Relaxed structures from a DFT study of Ti on Al's site at the intrinsic stacking fault on (111) in AlAs (F-43m)

They can include metastable forms and reference structures, such as a clean host or a free molecule. Learned potentials proposed many of the starting structures, and made any amorphous part.

A guest at one site (Al95As96Ti, charge +1), relaxed in r2SCAN:
192
Lattice="12.0466 -6.9551 0 0 13.9102 0 0 0 26.2534" pbc="T T T"
As 6.024 -3.477 2.445
As 10.039 -3.477 2.444
As 0 0 2.444
As 4.016 0 2.444
As 8.031 0 2.445
As 2.008 3.477 2.444
As 6.024 3.478 2.444
As 10.039 3.478 2.445
As 0 6.955 2.445
As 4.016 6.955 2.445
As 8.031 6.955 2.445
As 2.008 10.432 2.444
Al 8.032 -4.637 3.258
Al 2.008 -1.159 3.257
Al 6.024 -1.159 3.258
Al 10.039 -1.159 3.258
Al 0 2.319 3.257
Al 4.016 2.319 3.257
Al 8.031 2.318 3.258
Al 2.008 5.796 3.258
Al 6.023 5.796 3.258
Al 10.039 5.796 3.258
Al 0 9.274 3.258
Al 4.016 9.274 3.258
As 8.031 -4.637 5.722
As 2.008 -1.16 5.721
As 6.024 -1.159 5.721
As 10.039 -1.159 5.722
As -0.001 2.319 5.721
As 4.016 2.319 5.721
As 8.031 2.318 5.722
As 2.008 5.797 5.721
As 6.024 5.796 5.722
As 10.039 5.796 5.721
As 0 9.274 5.722
As 4.016 9.274 5.722
Al 10.039 -5.796 6.532
Al 4.017 -2.318 6.532
Al 8.032 -2.318 6.533
Al 2.008 1.159 6.526
Al 6.024 1.159 6.532
Al 10.039 1.159 6.534
Al 0.001 4.638 6.531
Al 4.015 4.638 6.531
Al 8.031 4.637 6.533
Al 2.008 8.115 6.533
Al 6.024 8.115 6.534
Al 0 11.592 6.531
As 10.033 -5.793 8.999
As 8.03 -2.318 8.996
As 12.042 -2.315 8.999
As 2.008 1.159 8.998
As 6.029 1.162 8.999
As 10.039 1.159 8.998
As 4.021 4.64 8.999
As 8.032 4.638 8.996
As 2.008 8.113 8.996
As 6.023 8.115 8.998
As 0 11.586 8.999
As 4.016 11.586 8.999
Al 6.027 -3.479 9.82
Al 10.035 -3.475 9.818
Al 4.023 -0.004 9.793
Al 8.035 -0.002 9.82
Al 2.008 3.487 9.793
Al 6.028 3.48 9.818
Al 10.036 3.476 9.82
Al 0 6.959 9.82
Al 4.016 6.959 9.82
Al 8.028 6.954 9.82
Al 12.039 6.951 9.793
Al 2.008 10.428 9.818
As 6.027 -3.48 12.289
As 10.031 -3.473 12.288
As 4.04 -0.015 12.29
As 8.035 -0.002 12.289
As 2.007 3.508 12.29
As 6.03 3.481 12.288
As 10.035 3.475 12.29
As 12.02 6.94 12.29
As -0.001 6.96 12.289
As 4.015 6.96 12.289
As 8.027 6.953 12.29
As 2.008 10.425 12.288
Al 10.004 -5.776 13.137
Al 8.025 -2.315 13.129
Al 12.012 -2.298 13.137
Ti 2.006 1.159 13.084
Al 6.057 1.179 13.137
Al 10.038 1.159 13.128
Al 8.036 4.64 13.129
Al 4.049 4.656 13.137
Al 2.007 8.108 13.129
Al 6.023 8.114 13.128
Al 0 11.552 13.137
Al 4.015 11.553 13.137
As 8.03 -2.318 15.591
As 12.039 -2.313 15.593
As 2.007 1.159 15.561
As 6.031 1.162 15.593
As 10.039 1.159 15.589
As 4.022 4.642 15.593
As 8.031 4.637 15.59
As 12.045 4.628 15.593
As 2.008 8.113 15.591
As 6.023 8.114 15.589
As 10.03 8.117 15.593
As 4.017 11.583 15.593
Al 6.03 -3.482 16.418
Al 10.033 -3.475 16.421
Al 4.043 -0.016 16.411
Al 8.038 -0.004 16.418
Al 2.008 3.509 16.411
Al 6.028 3.48 16.421
Al 10.032 3.473 16.418
Al 12.019 6.939 16.412
Al -0.001 6.963 16.418
Al 4.016 6.963 16.418
Al 8.024 6.951 16.418
Al 2.008 10.426 16.421
As 10.037 -3.476 18.871
As 0.004 0.002 18.862
As 4.012 0.002 18.862
As 8.031 0.001 18.87
As 2.008 3.473 18.862
As 6.026 3.479 18.871
As 10.04 3.476 18.87
As -0.001 6.955 18.87
As 4.017 6.954 18.87
As 8.031 6.956 18.869
As 2.008 10.43 18.871
As 6.023 10.431 18.87
Al 8.03 -4.637 19.693
Al 12.044 -4.635 19.688
Al 6.025 -1.16 19.687
Al 10.038 -1.158 19.693
Al 4.019 2.32 19.688
Al 8.033 2.318 19.693
Al 2.008 5.797 19.687
Al 6.024 5.797 19.693
Al 10.037 5.795 19.687
Al -0.001 9.272 19.693
Al 4.016 9.272 19.693
Al 2.008 12.747 19.688
As 8.031 -4.637 22.147
As 2.008 -1.159 22.142
As 6.021 -1.158 22.142
As 10.038 -1.159 22.147
As 0.001 2.318 22.142
As 4.015 2.318 22.142
As 8.032 2.318 22.147
As 2.008 5.793 22.142
As 6.024 5.796 22.147
As 10.041 5.797 22.142
As 0 9.273 22.147
As 4.016 9.273 22.147
Al 10.039 -5.795 22.963
Al 4.015 -2.319 22.963
Al 8.03 -2.318 22.963
Al 2.008 1.159 22.963
Al 6.023 1.16 22.963
Al 10.039 1.159 22.966
Al 0 4.636 22.963
Al 4.016 4.636 22.963
Al 8.033 4.637 22.963
Al 2.008 8.112 22.963
Al 6.024 8.114 22.966
Al 0.001 11.591 22.963
As 10.039 -5.796 25.421
As 4.015 -2.318 25.421
As 8.03 -2.318 25.421
As 2.008 1.159 25.42
As 6.023 1.159 25.421
As 10.039 1.159 25.423
As 0 4.636 25.421
As 4.016 4.636 25.421
As 8.032 4.637 25.421
As 2.008 8.113 25.421
As 6.024 8.114 25.423
As 0.001 11.592 25.421
Al 6.023 -3.477 26.238
Al 10.039 -3.477 26.237
Al 0.001 0 26.237
Al 4.016 0 26.237
Al 8.031 0 26.238
Al 2.008 3.477 26.237
Al 6.024 3.478 26.237
Al 10.04 3.478 26.238
Al 0 6.955 26.238
Al 4.016 6.955 26.238
Al 8.032 6.955 26.238
Al 2.008 10.432 26.237

A guest at one site (Al95As96Ti, charge +1), relaxed in r2SCAN:
192
Lattice="12.0466 -6.9551 0 0 13.9102 0 0 0 26.2534" pbc="T T T"
As 6.024 -3.478 2.443
As 10.039 -3.476 2.442
As 0 0 2.442
As 4.017 -0.001 2.442
As 8.031 0 2.441
As 2.009 3.479 2.442
As 6.023 3.477 2.443
As 10.038 3.476 2.442
As 0 6.956 2.443
As 4.016 6.955 2.441
As 8.03 6.955 2.442
As 2.009 10.431 2.442
Al 2.01 -1.16 3.248
Al 0 2.32 3.248
Al 10.038 5.795 3.248
Al 8.033 -4.638 3.252
Al 6.025 -1.16 3.255
Al 10.039 -1.157 3.255
Al 4.015 2.317 3.253
Al 8.03 2.317 3.255
Al 2.008 5.798 3.255
Al 6.022 5.795 3.255
Al 0 9.275 3.252
Al 4.017 9.272 3.255
As 8.028 -4.635 5.721
As 2.015 -1.163 5.716
As 6.026 -1.161 5.719
As 10.039 -1.156 5.719
As 0 2.326 5.716
As 4.019 2.32 5.721
As 8.029 2.316 5.719
As 2.008 5.799 5.719
As 6.021 5.794 5.719
As 10.032 5.792 5.716
As 0 9.27 5.721
As 4.019 9.272 5.719
Al 10.041 -5.797 6.503
Al 4.024 -2.324 6.533
Al 8.035 -2.316 6.535
Al 2.006 1.158 6.503
Al 6.024 1.154 6.535
Al 10.035 1.161 6.535
Al 0.001 4.646 6.533
Al 4.012 4.639 6.535
Al 8.023 4.632 6.533
Al 2.012 8.116 6.535
Al 6.023 8.11 6.535
Al 0 11.594 6.502
As 10.027 -5.79 8.997
As 4.023 -2.323 8.995
As 8.03 -2.317 8.997
As 2.019 1.166 8.997
As 6.025 1.16 8.997
As 10.039 1.157 8.997
As 0 4.645 8.995
As 4.017 4.637 8.997
As 8.024 4.632 8.995
As 2.008 8.112 8.997
As 6.022 8.115 8.997
As 0 11.579 8.997
Al 6.03 -3.481 9.836
Al 10.041 -3.444 9.843
Ti 0 0 9.837
Al 4.044 -0.019 9.843
Al 8.031 0 9.836
Al 2.006 3.511 9.843
Al 6.017 3.474 9.836
Al 10.008 3.462 9.843
Al 8.003 6.936 9.843
Al 0.001 6.962 9.836
Al 4.016 6.955 9.836
Al 2.038 10.418 9.843
As 6.024 -3.478 12.297
As 10.037 -3.47 12.3
As 0 0 12.304
As 4.023 -0.003 12.3
As 8.031 0 12.297
As 2.01 3.485 12.3
As 6.023 3.477 12.297
As 10.033 3.472 12.3
As 0 6.955 12.297
As 4.016 6.955 12.297
As 8.024 6.952 12.3
As 2.014 10.427 12.3
Al 10.006 -5.777 13.135
Al 4.02 -2.321 13.135
Al 8.024 -2.314 13.132
Al 2.041 1.178 13.135
Al 6.031 1.163 13.132
Al 10.039 1.151 13.132
Al 0 4.642 13.135
Al 4.023 4.641 13.132
Al 8.026 4.634 13.135
Al 2.008 8.106 13.132
Al 6.016 8.118 13.132
Al 0 11.554 13.135
As 10.039 -5.796 15.591
As 4.017 -2.319 15.593
As 8.031 -2.318 15.592
As 2.009 1.159 15.591
As 6.025 1.16 15.592
As 10.039 1.158 15.592
As 0 4.638 15.593
As 4.017 4.637 15.592
As 8.03 4.636 15.593
As 2.008 8.113 15.592
As 6.023 8.115 15.592
As 0 11.591 15.591
Al 6.025 -3.478 16.415
Al 10.039 -3.473 16.413
Al 0 0 16.412
Al 4.02 -0.002 16.413
Al 8.032 0 16.414
Al 2.009 3.482 16.413
Al 6.022 3.477 16.415
Al 10.036 3.475 16.413
Al 0.001 6.957 16.415
Al 4.016 6.955 16.414
Al 8.028 6.953 16.413
Al 2.012 10.43 16.413
As 6.023 -3.477 18.868
As 10.039 -3.478 18.866
As 0 0 18.865
As 4.015 0 18.866
As 8.032 0 18.868
As 2.008 3.477 18.866
As 6.024 3.478 18.868
As 10.04 3.478 18.866
As 0 6.955 18.868
As 4.016 6.955 18.868
As 8.032 6.956 18.866
As 2.007 10.433 18.866
Al 8.031 -4.637 19.686
Al 2.008 -1.159 19.685
Al 6.024 -1.159 19.686
Al 10.039 -1.159 19.686
Al 0.001 2.319 19.685
Al 4.017 2.319 19.686
Al 8.032 2.318 19.686
Al 2.008 5.796 19.686
Al 6.024 5.796 19.686
Al 10.039 5.796 19.685
Al 0 9.273 19.686
Al 4.016 9.273 19.686
As 8.032 -4.637 22.143
As 2.008 -1.159 22.142
As 6.023 -1.159 22.143
As 10.039 -1.16 22.143
As 0 2.318 22.142
As 4.016 2.318 22.143
As 8.032 2.318 22.143
As 2.008 5.795 22.143
As 6.024 5.796 22.143
As 10.04 5.796 22.142
As 0 9.273 22.143
As 4.016 9.274 22.143
Al 10.039 -5.796 22.959
Al 4.016 -2.318 22.959
Al 8.031 -2.318 22.959
Al 2.008 1.159 22.959
Al 6.024 1.159 22.959
Al 10.04 1.159 22.959
Al 0.001 4.637 22.959
Al 4.016 4.637 22.959
Al 8.032 4.637 22.959
Al 2.008 8.114 22.959
Al 6.024 8.115 22.959
Al 0.001 11.592 22.959
As 10.039 -5.796 25.419
As 4.016 -2.319 25.419
As 8.031 -2.318 25.419
As 2.008 1.159 25.419
As 6.024 1.159 25.419
As 10.039 1.159 25.419
As 0 4.637 25.419
As 4.016 4.637 25.419
As 8.031 4.636 25.419
As 2.008 8.114 25.419
As 6.024 8.114 25.419
As 0 11.592 25.419
Al 6.024 -3.478 26.233
Al 10.039 -3.477 26.232
Al 0.001 0 26.232
Al 4.016 0 26.232
Al 8.032 0 26.232
Al 2.009 3.478 26.232
Al 6.023 3.477 26.233
Al 10.039 3.477 26.232
Al 0 6.956 26.233
Al 4.016 6.955 26.232
Al 8.031 6.955 26.232
Al 2.008 10.432 26.232

A guest at one site (Al95As96Ti, charge +1), relaxed in r2SCAN:
192
Lattice="12.0466 -6.9551 0 0 13.9102 0 0 0 26.2534" pbc="T T T"
As 6.023 -3.477 2.446
As 10.04 -3.478 2.446
As 0.001 0 2.445
As 4.016 0 2.446
As 8.032 0 2.448
As 2.008 3.477 2.446
As 6.025 3.478 2.446
As 10.04 3.478 2.446
As 0.001 6.954 2.446
As 4.016 6.955 2.448
As 8.032 6.955 2.446
As 2.008 10.433 2.446
Al 8.031 -4.637 3.262
Al 2.008 -1.159 3.263
Al 6.024 -1.159 3.263
Al 10.04 -1.16 3.263
Al 0.001 2.318 3.263
Al 4.017 2.318 3.262
Al 8.032 2.319 3.263
Al 2.008 5.795 3.263
Al 6.024 5.796 3.263
Al 10.04 5.796 3.263
Al 0.001 9.273 3.262
Al 4.016 9.274 3.263
As 8.031 -4.637 5.723
As 2.008 -1.159 5.723
As 6.024 -1.159 5.724
As 10.04 -1.159 5.724
As 0.001 2.318 5.723
As 4.016 2.318 5.723
As 8.032 2.318 5.724
As 2.008 5.796 5.724
As 6.024 5.796 5.724
As 10.039 5.796 5.723
As 0.001 9.273 5.723
As 4.016 9.274 5.724
Al 10.039 -5.796 6.536
Al 4.016 -2.318 6.537
Al 8.032 -2.319 6.537
Al 2.009 1.159 6.536
Al 6.024 1.159 6.537
Al 10.039 1.159 6.537
Al 0.001 4.636 6.537
Al 4.016 4.637 6.537
Al 8.032 4.637 6.537
Al 2.008 8.114 6.537
Al 6.024 8.114 6.537
Al 0.001 11.591 6.536
As 10.038 -5.796 9
As 4.016 -2.319 9
As 8.031 -2.318 8.999
As 2.009 1.159 9
As 6.024 1.159 8.999
As 10.039 1.159 8.999
As 0 4.637 9
As 4.016 4.637 8.999
As 8.031 4.636 9
As 2.009 8.114 8.999
As 6.023 8.114 8.999
As 0 11.591 9
Al 6.025 -3.478 9.818
Al 10.039 -3.477 9.816
Al 0 0 9.811
Al 4.017 0 9.817
Al 8.032 0 9.819
Al 2.008 3.478 9.817
Al 6.023 3.477 9.818
Al 10.039 3.477 9.817
Al 0 6.956 9.818
Al 4.016 6.955 9.819
Al 8.031 6.955 9.817
Al 2.009 10.432 9.816
As 6.025 -3.478 12.289
As 10.039 -3.471 12.292
As 0 0 12.291
As 4.021 -0.003 12.293
As 8.031 0 12.29
As 2.008 3.484 12.293
As 6.022 3.477 12.29
As 10.034 3.474 12.292
As 0 6.956 12.289
As 4.016 6.955 12.29
As 8.026 6.952 12.292
As 2.014 10.429 12.292
Al 10.031 -5.792 13.084
Al 4.02 -2.321 13.111
Al 8.028 -2.316 13.112
Al 2.015 1.163 13.084
Al 6.027 1.161 13.112
Al 10.039 1.155 13.112
Al 0 4.641 13.111
Al 4.019 4.639 13.112
Al 8.027 4.634 13.111
Al 2.008 8.11 13.112
Al 6.02 8.116 13.112
Al 0 11.583 13.083
As 10.01 -5.779 15.58
As 4.022 -2.323 15.58
As 8.027 -2.315 15.582
As 2.037 1.176 15.581
As 6.028 1.161 15.582
As 10.039 1.154 15.582
As 0 4.644 15.58
As 4.02 4.639 15.582
As 8.024 4.632 15.58
As 2.009 8.109 15.582
As 6.019 8.117 15.582
As 0 11.558 15.58
Al 6.029 -3.481 16.415
Al 10.039 -3.438 16.423
Ti 0 0 16.357
Al 4.05 -0.02 16.423
Al 8.031 0 16.414
Al 2.008 3.517 16.422
Al 6.018 3.474 16.415
Al 10.005 3.457 16.422
Al 7.997 6.935 16.423
Al 0 6.961 16.415
Al 4.016 6.955 16.414
Al 2.042 10.412 16.423
As 0 0 18.839
As 6.022 -3.476 18.868
As 10.032 -3.474 18.871
As 4.023 0.004 18.871
As 8.031 0 18.867
As 2.015 3.481 18.871
As 6.026 3.479 18.868
As 10.039 3.469 18.871
As 0 6.953 18.868
As 4.016 6.955 18.868
As 8.024 6.959 18.871
As 2.008 10.425 18.871
Al 8.024 -4.633 19.697
Al 2.033 -1.174 19.689
Al 6.03 -1.162 19.697
Al 10.038 -1.153 19.696
Al 0 2.348 19.689
Al 4.023 2.322 19.697
Al 8.026 2.314 19.697
Al 2.009 5.803 19.697
Al 6.017 5.793 19.697
Al 10.014 5.781 19.689
Al 0 9.265 19.697
Al 4.021 9.269 19.697
As 8.029 -4.636 22.148
As 2.004 -1.157 22.141
As 6.024 -1.158 22.148
As 10.038 -1.16 22.148
As 0.001 2.314 22.141
As 4.018 2.319 22.148
As 8.032 2.317 22.148
As 2.009 5.795 22.148
As 6.024 5.797 22.148
As 10.043 5.798 22.141
As 0.001 9.271 22.148
As 4.015 9.273 22.148
Al 10.036 -5.794 22.966
Al 4.017 -2.319 22.965
Al 8.031 -2.318 22.971
Al 2.012 1.161 22.966
Al 6.025 1.159 22.971
Al 10.039 1.158 22.971
Al 0.001 4.638 22.965
Al 4.017 4.637 22.971
Al 8.031 4.636 22.965
Al 2.009 8.113 22.971
Al 6.023 8.115 22.971
Al 0.001 11.588 22.966
As 10.04 -5.797 25.421
As 4.014 -2.317 25.42
As 8.031 -2.318 25.425
As 2.008 1.159 25.421
As 6.024 1.159 25.425
As 10.04 1.158 25.425
As 0.001 4.634 25.42
As 4.017 4.637 25.425
As 8.034 4.638 25.42
As 2.008 8.113 25.425
As 6.023 8.115 25.425
As 0.001 11.592 25.421
Al 6.022 -3.477 26.242
Al 10.039 -3.478 26.242
Al 0.001 0 26.241
Al 4.016 0 26.242
Al 8.032 0 26.244
Al 2.009 3.477 26.242
Al 6.026 3.478 26.242
Al 10.04 3.477 26.242
Al 0.001 6.953 26.242
Al 4.016 6.955 26.244
Al 8.032 6.955 26.242
Al 2.008 10.432 26.242

A guest at one site (Al95As96Ti, charge +1), relaxed in r2SCAN:
192
Lattice="12.0466 -6.9551 0 0 13.9102 0 0 0 26.2534" pbc="T T T"
Al 6.029 -3.482 -0.001
Al 10.033 -3.474 0
Al 4.047 -0.018 0.003
Al 8.038 -0.002 -0.001
Al 2.008 3.514 0.003
Al 6.03 3.481 0
Al 10.034 3.473 -0.001
Al 12.016 6.937 0.003
Al 0 6.962 -0.001
Al 4.017 6.962 -0.001
Al 8.025 6.953 -0.001
Al 2.008 10.425 0
As 6.023 -3.478 2.451
As 10.037 -3.476 2.451
As 0.002 0.001 2.452
As 4.015 0.001 2.452
As 8.032 0.001 2.451
As 2.008 3.476 2.452
As 6.026 3.479 2.452
As 10.04 3.477 2.451
As -0.001 6.955 2.451
As 4.017 6.955 2.451
As 8.031 6.956 2.451
As 2.008 10.43 2.451
Al 8.031 -4.637 3.274
Al 12.043 -4.634 3.272
Al 6.028 -1.161 3.272
Al 10.039 -1.158 3.274
Al 4.02 2.321 3.272
Al 8.033 2.318 3.274
Al 2.008 5.8 3.272
Al 6.024 5.797 3.274
Al 10.035 5.794 3.272
Al 0 9.273 3.274
Al 4.017 9.273 3.274
Al 2.008 12.746 3.272
As 8.031 -4.637 5.728
As 2.008 -1.159 5.726
As 6.022 -1.159 5.726
As 10.039 -1.159 5.728
As 0.001 2.318 5.726
As 4.016 2.318 5.726
As 8.032 2.319 5.728
As 2.008 5.794 5.726
As 6.024 5.796 5.728
As 10.041 5.797 5.726
As 0 9.273 5.728
As 4.016 9.273 5.728
Al 10.039 -5.796 6.546
Al 4.016 -2.319 6.546
Al 8.031 -2.318 6.546
Al 2.008 1.159 6.546
Al 6.024 1.16 6.546
Al 10.039 1.159 6.547
Al 0 4.637 6.546
Al 4.017 4.637 6.546
Al 8.032 4.637 6.546
Al 2.008 8.114 6.546
Al 6.024 8.114 6.547
Al 0.001 11.591 6.546
As 10.039 -5.796 9.002
As 4.016 -2.318 9.002
As 8.031 -2.318 9.002
As 2.008 1.159 9.002
As 6.024 1.159 9.002
As 10.039 1.159 9.003
As 0 4.637 9.002
As 4.016 4.637 9.002
As 8.032 4.637 9.002
As 2.008 8.114 9.002
As 6.024 8.114 9.003
As 0.001 11.592 9.002
Al 6.024 -3.477 9.825
Al 10.039 -3.477 9.825
Al 0.001 0 9.825
Al 4.016 0 9.825
Al 8.031 0 9.825
Al 2.008 3.477 9.825
Al 6.024 3.478 9.825
Al 10.039 3.478 9.825
Al 0.001 6.955 9.825
Al 4.016 6.955 9.825
Al 8.032 6.955 9.826
Al 2.008 10.432 9.825
As 6.024 -3.478 12.292
As 10.039 -3.478 12.292
As 0 0 12.292
As 4.016 0 12.292
As 8.032 0 12.293
As 2.008 3.478 12.292
As 6.024 3.477 12.292
As 10.039 3.478 12.293
As 0.001 6.955 12.293
As 4.016 6.955 12.293
As 8.031 6.955 12.293
As 2.008 10.433 12.292
Al 10.039 -5.796 13.111
Al 4.016 -2.319 13.111
Al 8.032 -2.319 13.113
Al 2.008 1.159 13.111
Al 6.024 1.159 13.111
Al 10.039 1.159 13.112
Al 0 4.637 13.111
Al 4.016 4.637 13.111
Al 8.031 4.636 13.113
Al 2.008 8.115 13.113
Al 6.024 8.114 13.112
Al 0 11.591 13.111
As 10.038 -5.797 15.582
As 4.017 -2.32 15.582
As 8.033 -2.319 15.583
As 2.008 1.159 15.582
As 6.026 1.159 15.582
As 10.039 1.159 15.581
As 0 4.638 15.582
As 4.016 4.638 15.582
As 8.031 4.636 15.583
As 2.008 8.115 15.583
As 6.024 8.114 15.581
As -0.001 11.591 15.582
Al 6.026 -3.479 16.394
Al 10.041 -3.479 16.392
Al 4.018 -0.001 16.387
Al 8.034 -0.001 16.394
Al 2.008 3.479 16.387
Al 6.022 3.477 16.392
Al 10.038 3.476 16.394
Al 0 6.957 16.394
Al 4.016 6.957 16.394
Al 8.03 6.954 16.394
Al 2.008 10.435 16.392
Al -0.001 13.909 16.387
As 6.027 -3.479 18.858
As 10.036 -3.476 18.86
As 4.023 -0.004 18.855
As 8.034 -0.002 18.858
As 2.008 3.486 18.855
As 6.026 3.479 18.86
As 10.036 3.476 18.858
As 0 6.959 18.858
As 4.016 6.959 18.858
As 8.029 6.953 18.858
As 12.04 6.951 18.855
As 2.008 10.429 18.86
Al 2.008 -1.157 19.641
Al 0.002 2.317 19.641
Al 4.014 2.317 19.641
Al 6.032 -1.164 19.672
Al 10.043 -1.156 19.675
Al 8.032 2.314 19.675
Al 12.043 2.321 19.675
Al 2.008 5.806 19.671
Al 6.02 5.799 19.675
Al 10.031 5.791 19.672
Al 4.02 9.276 19.675
Al 8.031 9.269 19.675
As 8.03 -4.636 22.137
As 12.034 -4.629 22.136
As 6.031 -1.164 22.135
As 10.038 -1.158 22.137
As 4.029 2.326 22.136
As 8.033 2.319 22.137
As 2.008 5.805 22.135
As 6.025 5.797 22.137
As 10.032 5.792 22.135
As 0 9.272 22.137
As 4.016 9.272 22.137
As 2.008 12.736 22.136
Al 4.047 -2.333 22.977
Al 8.038 -2.322 22.969
Al 6.052 1.139 22.978
Ti 2.008 1.159 22.962
Al 10.039 1.159 22.969
Al 8.025 4.633 22.969
Al 12.015 4.622 22.977
Al 0.003 4.672 22.977
Al 4.013 4.672 22.978
Al 2.008 8.122 22.969
Al 6.024 8.114 22.969
Al 10.011 8.094 22.977
As 10.033 -5.792 25.427
As 8.03 -2.317 25.424
As 12.04 -2.315 25.427
As 2.008 1.16 25.436
As 6.03 1.163 25.428
As 10.039 1.159 25.423
As 4.022 4.64 25.428
As 8.033 4.638 25.424
As 2.008 8.113 25.424
As 6.024 8.114 25.423
As 0.001 11.585 25.427
As 4.016 11.585 25.427

A guest at one site (Al95As96Ti, charge +1), relaxed in r2SCAN:
192
Lattice="12.0466 -6.9551 0 0 13.9102 0 0 0 26.2534" pbc="T T T"
Al 10.042 -3.442 0.003
Al 4.044 -0.019 0.003
Al 2.005 3.513 0.003
Al 10.007 3.464 0.003
Al 8.003 6.936 0.003
Al 2.039 10.418 0.003
As 6.022 -3.476 2.449
As 8.031 0.001 2.449
As 6.025 3.479 2.449
As 0 6.954 2.449
As 4.016 6.956 2.449
As 10.032 -3.473 2.453
As 0 0.001 2.462
As 4.022 0.004 2.453
As 2.014 3.482 2.453
As 10.039 3.471 2.453
As 8.025 6.96 2.453
As 2.008 10.426 2.453
Al 8.025 -4.632 3.279
Al 2.039 -1.176 3.282
Al 6.03 -1.161 3.278
Al 10.038 -1.152 3.278
Al 4.022 2.323 3.279
Al 8.026 2.315 3.278
Al 0 2.355 3.282
Al 2.009 5.803 3.278
Al 6.017 5.794 3.278
Al 10.008 5.779 3.282
Al 0 9.267 3.279
Al 4.021 9.27 3.278
As 8.029 -4.635 5.73
As 2.007 -1.158 5.731
As 6.024 -1.158 5.73
As 10.038 -1.158 5.73
As 0 2.318 5.731
As 4.017 2.32 5.73
As 8.031 2.318 5.73
As 2.009 5.797 5.73
As 6.023 5.797 5.73
As 10.04 5.797 5.731
As 0 9.272 5.73
As 4.015 9.273 5.73
Al 10.035 -5.793 6.551
Al 4.02 -2.32 6.551
Al 8.031 -2.317 6.553
Al 2.012 1.162 6.551
Al 6.024 1.16 6.553
Al 10.038 1.159 6.553
Al 0 4.642 6.551
Al 4.016 4.638 6.553
Al 8.027 4.635 6.551
Al 2.008 8.114 6.553
Al 6.022 8.115 6.553
Al 0 11.588 6.551
As 10.039 -5.795 9.004
As 4.014 -2.317 9.004
As 8.031 -2.317 9.006
As 2.007 1.16 9.004
As 6.024 1.16 9.006
As 10.039 1.16 9.006
As 0 4.636 9.004
As 4.016 4.638 9.006
As 8.032 4.638 9.004
As 2.008 8.115 9.006
As 6.023 8.115 9.006
As 0 11.593 9.004
Al 6.023 -3.477 9.831
Al 10.038 -3.477 9.831
Al 0 0.001 9.83
Al 4.016 0.001 9.831
Al 8.031 0.001 9.832
Al 2.008 3.478 9.831
Al 6.024 3.479 9.831
Al 10.039 3.478 9.831
Al 0 6.955 9.831
Al 4.016 6.956 9.832
Al 8.031 6.956 9.831
Al 2.008 10.433 9.831
As 6.023 -3.477 12.294
As 10.039 -3.477 12.295
As 0 0.001 12.294
As 4.015 0.001 12.295
As 8.031 0.001 12.295
As 2.007 3.478 12.295
As 6.024 3.478 12.294
As 10.039 3.478 12.295
As 0 6.955 12.294
As 4.015 6.956 12.295
As 8.031 6.956 12.295
As 2.007 10.434 12.295
Al 10.039 -5.795 13.117
Al 4.015 -2.318 13.118
Al 8.031 -2.318 13.117
Al 2.007 1.16 13.117
Al 6.023 1.16 13.117
Al 10.039 1.16 13.117
Al 0 4.637 13.118
Al 4.015 4.637 13.117
Al 8.031 4.637 13.118
Al 2.007 8.115 13.117
Al 6.023 8.115 13.117
Al 0 11.593 13.117
As 10.039 -5.795 15.585
As 4.016 -2.318 15.585
As 8.031 -2.318 15.584
As 2.008 1.16 15.585
As 6.023 1.16 15.584
As 10.039 1.16 15.584
As 0 4.638 15.585
As 4.015 4.637 15.584
As 8.03 4.637 15.585
As 2.008 8.115 15.584
As 6.023 8.115 15.584
As 0 11.592 15.585
Al 6.024 -3.477 16.398
Al 10.039 -3.477 16.397
Al 0 0.001 16.397
Al 4.016 0.001 16.397
Al 8.031 0.001 16.397
Al 2.008 3.479 16.397
Al 6.022 3.478 16.398
Al 10.039 3.478 16.397
Al 0 6.957 16.398
Al 4.016 6.956 16.397
Al 8.031 6.956 16.397
Al 2.008 10.433 16.397
As 6.024 -3.477 18.861
As 10.038 -3.475 18.859
As 0 0.001 18.86
As 4.017 0 18.86
As 8.031 0.001 18.859
As 2.008 3.48 18.86
As 6.022 3.478 18.861
As 10.037 3.477 18.859
As 0 6.957 18.861
As 4.015 6.956 18.859
As 8.029 6.955 18.86
As 2.009 10.432 18.859
Al 8.033 -4.637 19.67
Al 2.009 -1.16 19.665
Al 6.025 -1.159 19.672
Al 10.039 -1.157 19.672
Al 0 2.321 19.665
Al 4.014 2.318 19.67
Al 8.029 2.318 19.672
Al 2.008 5.799 19.672
Al 6.021 5.796 19.672
Al 10.037 5.796 19.665
Al 0 9.276 19.67
Al 4.017 9.273 19.672
As 8.028 -4.634 22.139
As 2.015 -1.163 22.134
As 6.026 -1.16 22.137
As 10.039 -1.155 22.137
As 0 2.327 22.134
As 4.018 2.321 22.139
As 8.028 2.317 22.137
As 2.008 5.8 22.137
As 6.02 5.795 22.137
As 10.032 5.792 22.134
As 0 9.271 22.139
As 4.018 9.272 22.137
Al 10.041 -5.797 22.92
Al 2.006 1.159 22.92
Al 0 11.595 22.92
Al 4.024 -2.323 22.951
Al 8.035 -2.315 22.954
Al 6.024 1.155 22.954
Al 10.035 1.162 22.954
Al 0 4.647 22.95
Al 4.012 4.64 22.954
Al 8.022 4.632 22.951
Al 2.012 8.117 22.953
Al 6.023 8.11 22.954
As 10.026 -5.788 25.415
As 4.023 -2.322 25.414
As 8.03 -2.316 25.416
As 2.021 1.167 25.415
As 6.024 1.16 25.416
As 10.039 1.159 25.416
As 0 4.646 25.414
As 4.016 4.638 25.416
As 8.023 4.633 25.414
As 2.008 8.113 25.416
As 6.022 8.116 25.416
As 0 11.577 25.415
Al 6.03 -3.48 26.248
Ti 0 0 26.241
Al 8.031 0.001 26.248
Al 6.017 3.475 26.248
Al 0 6.963 26.248
Al 4.015 6.956 26.248
